Relaxed crystal structures

Al3SiCN3 (P3m1), relaxed in r2SCAN:
{"group": "P3m1", "cell": {"a": 3.096, "c": 10.004}, "sites": [["Si", "1a", 0, 0, 0], ["N", "1a", 0, 0, 0.1828], ["Al", "1b", "1/3", "2/3", 0.243], ["N", "1b", "1/3", "2/3", 0.4309], ["Al", "1a", 0, 0, 0.4934], ["N", "1a", 0, 0, 0.6812], ["Al", "1b", "1/3", "2/3", 0.7441], ["C", "1b", "1/3", "2/3", 0.9466]]}
